Relaxed structures from a DFT study of these cases:
- (1-ethyl-1,4-cyclohexadiene)(ethylbenzene)ruthenium adsorbed on a full inhibitor layer of bis(dimethylamino)dimethylsilane (bound by SiMe2(NMe2)2 + H* → SiC4H12N* + C2H7N; 0.7 per nm²) on methylated amorphous SiO2 (a model of SiOCH), with 2.8 Si-CH3 and 1.4 OH per nm²
- the reaction O-H* + Ru(PhEt)(Et-chd) → O-Ru(PhEt)(Et-chd·H)* (Ru(PhEt)(Et-chd) = (1-ethyl-1,4-cyclohexadiene)(ethylbenzene)ruthenium) at a full inhibitor layer of bis(dimethylamino)dimethylsilane (bound by SiMe2(NMe2)2 + H* → SiC4H12N* + C2H7N; 0.7 per nm²) on methylated amorphous SiO2 (a model of SiOCH), with 2.8 Si-CH3 and 1.4 OH per nm²
- the reaction [C4H12NSi]* + Ru(PhEt)(Et-chd) → [C4H12NSi]Ru(PhEt)* + Et-chd (Ru(PhEt)(Et-chd) = (1-ethyl-1,4-cyclohexadiene)(ethylbenzene)ruthenium) at a full inhibitor layer of bis(dimethylamino)dimethylsilane (bound by SiMe2(NMe2)2 + H* → SiC4H12N* + C2H7N; 0.7 per nm²) on methylated amorphous SiO2 (a model of SiOCH), with 2.8 Si-CH3 and 1.4 OH per nm²
- the reaction Ru(PhEt)(Et-chd) → Ru(PhEt)* + Et-chd (Ru(PhEt)(Et-chd) = (1-ethyl-1,4-cyclohexadiene)(ethylbenzene)ruthenium) at a full inhibitor layer of bis(dimethylamino)dimethylsilane (bound by SiMe2(NMe2)2 + H* → SiC4H12N* + C2H7N; 0.7 per nm²) on methylated amorphous SiO2 (a model of SiOCH), with 2.8 Si-CH3 and 1.4 OH per nm²

They can include metastable forms and reference structures, such as a clean host or a free molecule. Learned potentials proposed many of the starting structures, and made any amorphous part.

A slab (C24H53NO56RuSi30), relaxed in r2SCAN+rVV10 with the first 34 atoms held:
165
Lattice="12.0481 0 0 -0.1842 12.0409 0 0 0 32.5" pbc="T T F"
H 6.495 8.504 6
H 1.397 2.37 6.221
H 5.891 4.253 6.189
H 11.44 11.547 6.236
O 0.269 11.591 6.618
O 0.771 2.226 6.933
O 8.161 3.645 7.092
H 10.633 4.226 7.212
Si 6.606 3.958 7.436
Si 6.571 8.685 7.449
Si 0.771 0.764 7.654
O 7.192 10.182 7.744
H 2.94 4.14 7.884
Si 9.444 3.98 8.027
O 5.941 2.668 8.148
O 7.549 7.546 8.092
O 5.076 8.57 8.086
O 2.237 0.405 8.21
O 6.488 5.182 8.481
O 9.145 0.083 8.704
O 11.695 0.874 8.784
O 9.067 5.368 8.81
O 3.884 10.753 8.875
O 9.703 2.679 8.951
Si 7.654 6.183 8.968
Si 7.948 10.878 9.001
Si 3.326 0.06 9.347
Si 10.2 1.178 9.301
Si 4.285 9.267 9.312
O 8.806 9.659 9.647
O 2.968 8.441 9.835
O 6.863 11.426 10.101
O 5.329 9.28 10.562
O 2.308 11.819 10.685
Si 3.016 4.296 9.331
O 3.01 5.892 9.467
O 4.472 1.164 9.662
Si 5.367 2.514 9.67
O 4.386 3.746 9.989
O 1.805 3.594 10.153
O 7.301 6.464 10.515
Si 2.852 7.022 10.578
O 6.535 2.625 10.811
O 10.33 1.09 10.903
Si 9.202 9.478 11.213
O 1.414 6.793 11.294
O 11.727 3.27 11.542
O 10.681 10.022 11.485
O 4.14 7.029 11.579
Si 1.299 3.314 11.668
O 9.017 7.964 11.716
Si 7.095 11.467 11.714
Si 10.467 2.338 11.924
O 9.039 3.158 11.867
Si 4.97 8.399 11.916
Si 7.579 2.41 12.037
Si 7.672 7.09 11.951
Si 2.003 0.288 12.134
O 7.94 0.846 12.057
O 8.173 10.347 12.096
O 1.954 1.922 12.218
O 0.323 11.806 12.349
O 6.409 7.967 12.519
O 1.699 4.571 12.645
O 5.865 11.273 12.746
Si 1.171 6.119 12.756
Si 11.425 10.592 12.801
O 3.976 9.245 12.865
O 7.992 5.961 13.034
O 0.236 9.327 13.322
O 2.749 11.62 13.257
O 10.762 1.821 13.411
O 11.714 6.123 13.359
O 7.073 2.75 13.54
H 9.223 3.897 13.733
O 1.943 7.169 13.747
Si 3.352 10.278 13.949
O 10.386 11.239 13.881
Si 1.128 8.465 14.365
Si 5.965 11.246 14.411
Si 10.323 0.704 14.495
O 9.184 4.289 14.616
Si 8.514 5.78 14.568
H 7.04 9.105 14.707
H 8.271 10.362 14.717
O 8.77 0.997 14.828
O 6.221 0.724 14.945
Si 7.379 1.86 14.912
Si 11.302 6.452 14.94
O 9.722 6.829 14.923
O 2.259 9.5 14.871
O 4.53 10.704 14.947
C 7.265 10.117 15.048
O 0.091 7.803 15.419
H 11.686 4.097 15.502
H 6.245 5.524 15.477
O 11.228 0.904 15.796
C 7.15 6.064 15.757
H 6.915 7.131 15.777
H 2.851 5.809 15.89
C 11.732 5.042 16.044
H 4.693 7.856 15.953
H 1.869 1.099 16.126
H 7.239 10.125 16.14
C 7.26 2.778 16.493
H 6.371 3.408 16.533
H 0.672 5.16 16.495
H 2.785 11.798 16.454
H 2.658 3.428 16.646
H 8.139 3.385 16.69
C 3.437 5.455 16.733
H 7.421 5.772 16.772
H 3.22 8.138 16.833
C 2.154 0.354 16.873
H 11.011 4.975 16.863
C 4.258 7.82 16.96
H 10.124 10.147 16.983
C 3.306 4.119 17.17
N 0.836 11.547 17.2
Si 11.519 0.243 17.283
H 7.162 2.031 17.286
C 4.246 6.387 17.428
H 1.976 9.827 17.548
H 4.859 9.819 17.478
H 9.049 11.44 17.529
C 10.043 11.003 17.659
H 2.554 0.882 17.754
H 6.054 8.595 17.911
C 4.983 8.805 17.862
C 1.207 10.429 18.046
H 0.663 6.967 18.09
H 0.166 2.434 18.18
H 0.351 9.78 18.233
C 4.082 3.685 18.283
H 10.486 2.188 18.423
C 11.459 1.69 18.453
C 5.031 5.93 18.532
H 3.992 2.667 18.641
H 10.106 10.633 18.684
C 4.975 4.574 18.919
Ru 2.891 5.45 18.934
H 4.589 8.774 18.881
H 11.702 4.85 18.975
C 1.018 6.523 19.015
H 1.616 10.746 19.019
H 5.687 6.613 19.055
H 11.65 1.386 19.485
H 2.377 8.155 19.495
C 0.227 5.428 19.7
H 5.553 4.233 19.769
C 1.982 7.194 19.809
C 1.382 4.604 20.227
H 1.309 3.52 20.254
H 11.572 5.786 20.473
C 2.357 5.266 21.018
C 2.119 6.749 21.248
H 3.449 3.514 21.559
H 3.003 7.199 21.706
H 1.253 6.985 21.892
C 3.248 4.512 21.963
H 4.214 5.021 22.048
H 1.664 3.862 23.299
C 2.618 4.39 23.353
H 2.427 5.376 23.782
H 3.27 3.848 24.04

A slab (C24H53NO56RuSi30), relaxed in r2SCAN+rVV10 with the first 34 atoms held:
165
Lattice="12.0481 0 0 -0.1842 12.0409 0 0 0 32.5" pbc="T T F"
H 6.495 8.504 6
H 1.397 2.37 6.221
H 5.891 4.253 6.189
H 11.44 11.547 6.236
O 0.269 11.591 6.618
O 0.771 2.226 6.933
O 8.161 3.645 7.092
H 10.633 4.226 7.212
Si 6.606 3.958 7.436
Si 6.571 8.685 7.449
Si 0.771 0.764 7.654
O 7.192 10.182 7.744
H 2.94 4.14 7.884
Si 9.444 3.98 8.027
O 5.941 2.668 8.148
O 7.549 7.546 8.092
O 5.076 8.57 8.086
O 2.237 0.405 8.21
O 6.488 5.182 8.481
O 9.145 0.083 8.704
O 11.695 0.874 8.784
O 9.067 5.368 8.81
O 3.884 10.753 8.875
O 9.703 2.679 8.951
Si 7.654 6.183 8.968
Si 7.948 10.878 9.001
Si 3.326 0.06 9.347
Si 10.2 1.178 9.301
Si 4.285 9.267 9.312
O 8.806 9.659 9.647
O 2.968 8.441 9.835
O 6.863 11.426 10.101
O 5.329 9.28 10.562
O 2.308 11.819 10.685
Si 3.015 4.3 9.331
O 3.013 5.895 9.468
O 4.474 1.164 9.663
Si 5.368 2.515 9.671
O 4.383 3.745 9.99
O 1.799 3.606 10.153
O 7.302 6.469 10.514
Si 2.851 7.024 10.582
O 6.536 2.63 10.814
O 10.327 1.088 10.904
Si 9.207 9.481 11.211
O 1.413 6.789 11.298
O 10.686 10.029 11.473
O 11.73 3.258 11.552
O 4.138 7.032 11.584
Si 1.301 3.315 11.668
O 9.019 7.968 11.719
Si 7.097 11.466 11.713
Si 10.469 2.328 11.935
O 9.044 3.153 11.878
Si 7.67 7.096 11.95
Si 4.968 8.403 11.918
Si 7.58 2.412 12.041
Si 2.014 0.296 12.135
O 7.935 0.847 12.059
O 8.184 10.354 12.094
O 1.976 1.93 12.208
O 0.325 11.833 12.342
O 6.409 7.975 12.517
O 1.691 4.57 12.654
O 5.868 11.262 12.742
Si 1.163 6.117 12.761
Si 11.441 10.603 12.779
O 3.967 9.248 12.862
O 7.984 5.961 13.029
O 0.284 9.347 13.268
O 2.761 11.627 13.256
O 10.766 1.808 13.423
O 11.706 6.125 13.368
O 7.076 2.748 13.547
O 1.938 7.168 13.749
H 9.224 3.912 13.757
O 10.408 11.226 13.88
Si 3.357 10.284 13.953
Si 1.136 8.481 14.338
Si 5.979 11.233 14.406
Si 10.329 0.683 14.505
O 9.171 4.309 14.636
Si 8.491 5.797 14.571
H 8.289 10.351 14.645
H 7.057 9.099 14.741
O 8.775 0.986 14.826
O 6.224 0.714 14.938
Si 7.385 1.847 14.912
Si 11.279 6.503 14.935
O 9.694 6.857 14.912
O 2.263 9.504 14.877
O 4.547 10.689 14.945
H 2.875 2.147 14.982
H 1.135 2.452 15.037
C 7.299 10.123 15.031
H 6.234 5.469 15.446
O 0.061 7.865 15.379
C 2.006 2.204 15.647
H 11.537 4.178 15.678
C 7.1 6.064 15.737
H 6.796 7.113 15.728
O 11.194 0.862 15.828
H 2.898 6.521 16.041
C 11.725 5.161 16.108
H 7.324 10.172 16.122
N 1.81 0.929 16.318
H 3.872 0.557 16.435
H 2.175 3.035 16.354
H 0.722 5.237 16.419
C 7.257 2.758 16.498
H 6.362 3.379 16.535
H 8.127 3.377 16.699
H 7.361 5.811 16.765
C 3.498 6.643 16.935
H 0.465 10.185 16.855
Si 0.261 0.593 17.005
H 11.113 5.251 17.009
C 2.989 0.543 17.08
H 4.014 4.547 17.093
H 3.059 8.76 17.134
H 7.171 2.006 17.287
H 5.223 10.476 17.407
C 4.129 5.537 17.52
H 2.697 11.568 17.466
C 3.603 7.921 17.551
C 0.02 10.869 17.58
H 11.033 10.557 17.741
H 3.188 1.218 17.932
H 11.841 2.792 18
H 0.294 7.274 18.347
C 11.858 1.767 18.376
H 6.568 9.929 18.418
C 5.573 10.379 18.436
H 0.545 10.74 18.529
C 4.889 5.721 18.71
C 4.453 8.138 18.681
H 10.87 1.548 18.789
H 0.113 4.836 18.891
H 5.658 11.381 18.863
Ru 2.904 6.569 19.136
H 0.531 1.726 19.196
H 5.343 4.865 19.194
C 0.771 6.861 19.231
C 5.111 7.026 19.236
C 4.606 9.519 19.25
H 3.623 10 19.271
C 0.429 5.469 19.718
H 1.435 8.784 20.011
H 2.13 4.019 20.082
H 5.729 7.151 20.118
C 1.799 5.047 20.203
C 1.415 7.71 20.167
H 4.943 9.447 20.287
H 11.685 5.431 20.487
C 2.45 5.891 21.14
H 4.096 4.588 21.527
C 1.682 7.139 21.543
C 3.539 5.38 22.039
H 2.333 7.805 22.115
H 0.781 6.951 22.153
H 4.252 6.184 22.252
H 2.292 4.014 23.177
C 2.976 4.845 23.358
H 2.422 5.622 23.889
H 3.773 4.494 24.017

A slab (C24H53NO56RuSi30), relaxed in r2SCAN+rVV10 with the first 34 atoms held:
165
Lattice="12.0481 0 0 -0.1842 12.0409 0 0 0 32.5" pbc="T T F"
H 6.495 8.504 6
H 1.397 2.37 6.221
H 5.891 4.253 6.189
H 11.44 11.547 6.236
O 0.269 11.591 6.618
O 0.771 2.226 6.933
O 8.161 3.645 7.092
H 10.633 4.226 7.212
Si 6.606 3.958 7.436
Si 6.571 8.685 7.449
Si 0.771 0.764 7.654
O 7.192 10.182 7.744
H 2.94 4.14 7.884
Si 9.444 3.98 8.027
O 5.941 2.668 8.148
O 7.549 7.546 8.092
O 5.076 8.57 8.086
O 2.237 0.405 8.21
O 6.488 5.182 8.481
O 9.145 0.083 8.704
O 11.695 0.874 8.784
O 9.067 5.368 8.81
O 3.884 10.753 8.875
O 9.703 2.679 8.951
Si 7.654 6.183 8.968
Si 7.948 10.878 9.001
Si 3.326 0.06 9.347
Si 10.2 1.178 9.301
Si 4.285 9.267 9.312
O 8.806 9.659 9.647
O 2.968 8.441 9.835
O 6.863 11.426 10.101
O 5.329 9.28 10.562
O 2.308 11.819 10.685
Si 3.021 4.299 9.329
O 3.031 5.894 9.458
O 4.474 1.162 9.662
Si 5.368 2.512 9.67
O 4.385 3.742 9.991
O 1.804 3.607 10.15
O 7.303 6.464 10.515
Si 2.853 7.02 10.571
O 6.535 2.622 10.811
O 10.322 1.085 10.903
Si 9.196 9.48 11.215
O 1.402 6.781 11.258
O 11.727 3.258 11.532
O 10.671 10.036 11.484
O 4.13 7.033 11.585
Si 1.297 3.317 11.663
O 9.016 7.966 11.721
Si 7.09 11.469 11.715
Si 10.462 2.337 11.92
O 9.037 3.16 11.855
Si 4.97 8.399 11.918
Si 7.58 2.414 12.037
Si 7.674 7.085 11.953
Si 1.999 0.299 12.129
O 7.934 0.847 12.068
O 8.165 10.345 12.098
O 1.972 1.934 12.212
O 0.303 11.853 12.324
O 6.407 7.958 12.519
O 1.677 4.579 12.642
Si 1.142 6.125 12.724
O 5.858 11.272 12.745
Si 11.42 10.629 12.784
O 3.981 9.248 12.871
O 8 5.948 13.028
O 11.682 6.141 13.319
O 0.273 9.388 13.288
O 2.723 11.612 13.259
O 10.744 1.836 13.414
O 7.079 2.763 13.54
O 1.912 7.185 13.706
H 9.254 3.876 13.762
O 10.387 11.261 13.879
Si 3.349 10.279 13.953
Si 1.121 8.486 14.332
Si 5.958 11.256 14.41
Si 10.322 0.721 14.51
O 9.192 4.279 14.637
Si 8.505 5.764 14.569
H 7.043 9.118 14.729
H 8.266 10.383 14.736
O 6.217 0.736 14.932
O 8.771 1.018 14.856
Si 7.374 1.873 14.915
Si 11.29 6.478 14.904
O 9.706 6.818 14.928
O 2.269 9.482 14.879
O 4.522 10.719 14.95
C 7.259 10.135 15.061
O 0.047 7.852 15.358
H 11.773 4.139 15.486
H 6.241 5.473 15.465
H 3.269 6.775 15.499
C 7.126 6.05 15.733
H 6.847 7.106 15.701
O 11.245 0.906 15.791
C 11.828 5.099 16.003
H 2.603 0.182 16.065
H 7.224 10.152 16.154
H 2.062 2.598 16.403
H 0.801 5.274 16.353
C 3.773 6.638 16.447
C 7.209 2.789 16.495
H 6.305 3.401 16.515
H 3.226 4.556 16.644
H 4.405 8.711 16.603
H 8.068 3.416 16.716
H 7.389 5.817 16.766
H 11.189 5.035 16.887
H 11.446 10.251 17.011
C 2.307 0.015 17.111
C 3.764 5.388 17.082
C 4.445 7.73 17.066
H 1.746 11.038 17.203
H 7.111 2.038 17.284
Si 11.69 0.668 17.37
C 1.819 2.334 17.446
N 1.318 0.979 17.558
H 1.355 8.952 17.555
H 3.217 0.091 17.718
H 1.092 3.059 17.815
C 11.103 10.944 17.783
H 11.857 7.052 17.869
H 10.017 10.829 17.852
H 2.736 2.449 18.037
H 10.79 2.896 17.977
C 4.399 5.243 18.343
C 5.205 7.562 18.259
H 9.653 1.614 18.365
C 10.712 1.884 18.38
H 6.987 8.707 18.354
H 5.512 9.646 18.435
C 1.409 8.354 18.456
Ru 3.039 6.969 18.563
H 11.537 10.625 18.733
C 0.306 7.373 18.782
C 5.984 8.729 18.802
H 4.336 4.3 18.872
C 5.161 6.31 18.902
H 0.902 5.223 19.192
H 11.041 1.904 19.421
C 1.159 6.266 19.363
H 11.578 7.762 19.464
C 2.268 8.715 19.525
H 2.876 9.614 19.466
H 5.677 6.158 19.842
C 6.104 8.783 20.319
C 2.026 6.61 20.434
H 6.59 9.708 20.632
H 6.697 7.956 20.711
H 5.115 8.738 20.779
H 2.662 4.62 20.87
C 1.99 8.067 20.863
H 1.051 8.386 21.349
C 2.539 5.574 21.393
H 2.803 8.266 21.566
H 3.531 5.867 21.757
H 0.612 5.057 22.246
C 1.595 5.391 22.584
H 1.458 6.332 23.122
H 1.981 4.655 23.291

A slab (C8H31NO56Si30), relaxed in r2SCAN+rVV10 with the first 34 atoms held:
126
Lattice="12.0481 0 0 -0.1842 12.0409 0 0 0 27.5" pbc="T T F"
H 6.495 8.504 6
H 1.397 2.37 6.221
H 5.891 4.253 6.189
H 11.44 11.547 6.235
O 0.269 11.591 6.618
O 0.771 2.226 6.933
O 8.161 3.645 7.092
H 10.633 4.226 7.212
Si 6.606 3.958 7.436
Si 6.571 8.685 7.449
Si 0.771 0.764 7.654
O 7.192 10.182 7.743
H 2.94 4.14 7.884
Si 9.444 3.98 8.027
O 5.941 2.668 8.148
O 7.549 7.546 8.092
O 5.076 8.57 8.086
O 2.237 0.405 8.21
O 6.488 5.182 8.481
O 9.145 0.083 8.704
O 11.695 0.874 8.784
O 9.067 5.368 8.81
O 3.884 10.753 8.875
O 9.703 2.679 8.951
Si 7.654 6.183 8.968
Si 7.948 10.878 9
Si 3.326 0.06 9.347
Si 10.2 1.178 9.301
Si 4.285 9.267 9.312
O 8.806 9.659 9.647
O 2.968 8.441 9.835
O 6.863 11.426 10.101
O 5.329 9.28 10.562
O 2.308 11.819 10.685
Si 3.015 4.298 9.33
O 3.008 5.892 9.468
O 4.472 1.165 9.662
Si 5.365 2.515 9.668
O 4.384 3.748 9.989
O 1.804 3.593 10.149
O 7.307 6.461 10.517
Si 2.848 7.023 10.579
O 6.534 2.63 10.808
O 10.323 1.088 10.903
Si 9.202 9.484 11.215
O 1.405 6.79 11.288
O 11.726 3.263 11.533
O 10.678 10.029 11.494
O 4.134 7.031 11.581
Si 1.297 3.311 11.664
O 9.019 7.97 11.718
Si 7.093 11.471 11.714
Si 10.464 2.339 11.92
O 9.037 3.161 11.863
Si 4.969 8.399 11.917
Si 7.576 2.416 12.033
Si 7.676 7.092 11.952
Si 2.004 0.29 12.134
O 7.934 0.851 12.057
O 8.174 10.353 12.098
O 1.963 1.925 12.217
O 0.314 11.829 12.337
O 6.409 7.963 12.517
O 1.685 4.57 12.642
O 5.863 11.274 12.743
Si 1.155 6.117 12.75
Si 11.432 10.608 12.801
O 3.981 9.248 12.869
O 8.008 5.967 13.038
O 0.266 9.355 13.31
O 2.737 11.608 13.257
O 10.756 1.829 13.409
O 11.696 6.12 13.358
O 7.067 2.761 13.535
H 9.215 3.887 13.742
O 1.929 7.164 13.738
O 10.405 11.249 13.899
Si 3.351 10.274 13.958
Si 1.137 8.47 14.354
Si 5.961 11.254 14.407
Si 10.319 0.716 14.499
O 9.165 4.273 14.626
Si 8.504 5.769 14.578
H 7.067 9.125 14.69
H 8.275 10.4 14.74
O 8.763 1.004 14.818
O 6.212 0.735 14.933
Si 7.374 1.866 14.904
Si 11.307 6.464 14.941
O 2.276 9.479 14.885
O 4.528 10.716 14.948
O 9.717 6.797 14.969
C 7.268 10.135 15.05
H 6.23 5.468 15.431
O 0.071 7.834 15.394
H 1.578 1.936 15.516
H 3.132 1.099 15.615
C 7.101 6.053 15.729
H 6.821 7.108 15.7
O 11.195 0.947 15.81
H 11.422 4.143 15.754
H 0.885 5.027 16.05
C 11.842 5.102 16.057
H 7.222 10.126 16.142
C 2.246 1.392 16.187
C 7.243 2.769 16.495
H 6.335 3.369 16.544
N 1.578 0.214 16.719
H 8.103 3.401 16.696
H 7.354 5.806 16.76
H 11.336 9.947 16.765
H 2.578 2.084 16.978
H 3.173 11.183 17.022
Si 11.958 0.326 17.129
H 11.535 5.306 17.085
H 7.175 2.009 17.278
C 11.086 10.688 17.526
H 9.995 10.752 17.582
C 2.272 11.468 17.571
H 1.775 10.549 17.885
H 12.002 2.528 18.238
C 11.618 1.54 18.5
H 11.435 10.313 18.49
H 2.59 12.016 18.473
H 10.546 1.642 18.69
H 0.047 1.233 19.435

A slab (C24H53NO56RuSi30), relaxed in r2SCAN+rVV10 with the first 34 atoms held:
165
Lattice="12.0481 0 0 -0.1842 12.0409 0 0 0 32.5" pbc="T T F"
H 6.495 8.504 6
H 1.397 2.37 6.221
H 5.891 4.253 6.189
H 11.44 11.547 6.236
O 0.269 11.591 6.618
O 0.771 2.226 6.933
O 8.161 3.645 7.092
H 10.633 4.226 7.212
Si 6.606 3.958 7.436
Si 6.571 8.685 7.449
Si 0.771 0.764 7.654
O 7.192 10.182 7.744
H 2.94 4.14 7.884
Si 9.444 3.98 8.027
O 5.941 2.668 8.148
O 7.549 7.546 8.092
O 5.076 8.57 8.086
O 2.237 0.405 8.21
O 6.488 5.182 8.481
O 9.145 0.083 8.704
O 11.695 0.874 8.784
O 9.067 5.368 8.81
O 3.884 10.753 8.875
O 9.703 2.679 8.951
Si 7.654 6.183 8.968
Si 7.948 10.878 9.001
Si 3.326 0.06 9.347
Si 10.2 1.178 9.301
Si 4.285 9.267 9.312
O 8.806 9.659 9.647
O 2.968 8.441 9.835
O 6.863 11.426 10.101
O 5.329 9.28 10.562
O 2.308 11.819 10.685
Si 3.023 4.285 9.319
O 3.063 5.883 9.438
O 4.476 1.158 9.664
Si 5.366 2.513 9.662
O 4.377 3.733 9.997
O 1.802 3.563 10.109
Si 2.871 7.01 10.543
O 7.327 6.383 10.55
O 6.543 2.66 10.773
O 10.359 1.104 10.903
O 1.409 6.752 11.196
Si 9.174 9.469 11.214
O 10.657 9.99 11.509
Si 1.328 3.29 11.635
O 11.759 3.279 11.563
O 4.125 7.037 11.585
O 9.065 3.204 11.731
O 8.997 7.945 11.66
Si 7.098 11.505 11.727
Si 10.463 2.38 11.905
Si 4.985 8.393 11.917
O 7.938 0.897 12.004
Si 7.624 2.478 11.964
Si 7.697 7.029 11.99
Si 1.956 0.265 12.116
O 8.154 10.355 12.102
O 1.949 1.895 12.21
O 0.274 11.789 12.324
O 6.41 7.924 12.511
O 1.817 4.547 12.571
Si 1.215 6.068 12.651
Si 11.39 10.58 12.817
O 5.9 11.344 12.82
O 4.036 9.259 12.905
O 8.08 6.041 13.2
O 11.763 5.977 13.239
O 2.659 11.557 13.236
O 10.694 1.854 13.409
O 0.174 9.319 13.398
O 7.139 2.875 13.458
O 1.94 7.152 13.637
O 10.361 11.249 13.889
Si 3.293 10.256 13.953
H 9.947 8.331 14.054
H 8.296 8.906 14.115
Si 1.089 8.37 14.343
Si 10.217 0.71 14.446
H 5.145 5.776 14.364
Si 5.835 11.465 14.478
C 9.02 8.283 14.627
O 8.634 0.926 14.677
Si 8.542 6.497 14.748
Si 7.369 1.967 14.81
O 6.057 0.995 14.895
Si 11.542 6.052 14.882
H 4.68 8.155 14.899
O 2.239 9.4 14.863
O 4.398 10.855 14.953
O 9.985 5.775 15.125
H 1.415 1.742 15.284
C 4.748 6.044 15.336
O 0.071 7.566 15.336
H 8.061 10.63 15.27
H 2.977 0.943 15.499
H 0.131 3.774 15.489
H 6.753 9.455 15.518
C 7.012 10.514 15.51
H 1.534 4.857 15.632
C 4.527 7.392 15.641
H 9.222 8.719 15.605
O 11.005 0.952 15.821
C 0.456 4.773 15.79
O 7.51 6.015 15.832
C 2.071 1.27 16.017
H 4.797 3.991 16.035
C 7.645 2.953 16.32
H 8.676 3.315 16.301
C 4.59 5.02 16.302
H 7.015 3.834 16.418
H 6.847 10.901 16.523
N 1.407 0.132 16.636
H 11.16 9.899 16.665
H 2.372 2.037 16.751
H 0.261 4.882 16.86
C 4.208 7.718 16.977
H 3.012 11.142 17.003
Si 11.794 0.266 17.086
H 7.53 2.31 17.197
Ru 6.041 6.535 17.166
H 9.515 7.259 17.263
H 4.082 8.756 17.255
H 7.618 8.849 17.431
C 10.914 10.619 17.449
H 9.823 10.682 17.513
C 2.109 11.454 17.536
H 8.902 5.06 17.605
C 4.189 5.335 17.628
C 3.969 6.692 17.943
H 1.62 10.555 17.918
H 1.962 3.739 18.021
C 7.575 7.902 17.962
C 8.877 7.157 18.14
H 11.849 2.437 18.255
H 4.446 3.338 18.298
H 2.611 0.025 18.399
H 11.268 10.216 18.4
C 11.519 1.428 18.518
C 8.601 5.673 18.452
H 5.641 9.645 18.558
C 3.974 4.259 18.651
C 7.122 5.536 18.723
H 10.462 1.49 18.788
C 2.491 4.016 18.932
H 6.79 4.508 18.878
C 6.566 7.754 18.933
H 3.69 6.959 18.955
H 9.418 7.637 18.967
H 2.015 4.914 19.332
H 9.177 5.346 19.33
H 0.026 1.116 19.407
C 5.764 8.941 19.387
H 4.481 4.538 19.579
H 2.363 3.211 19.657
H 4.763 8.651 19.722
C 6.717 6.53 19.809
H 7.482 9.971 20.228
H 5.76 6.281 20.277
C 6.488 9.643 20.54
H 7.459 6.646 20.619
H 5.929 10.518 20.874
H 6.609 8.975 21.394
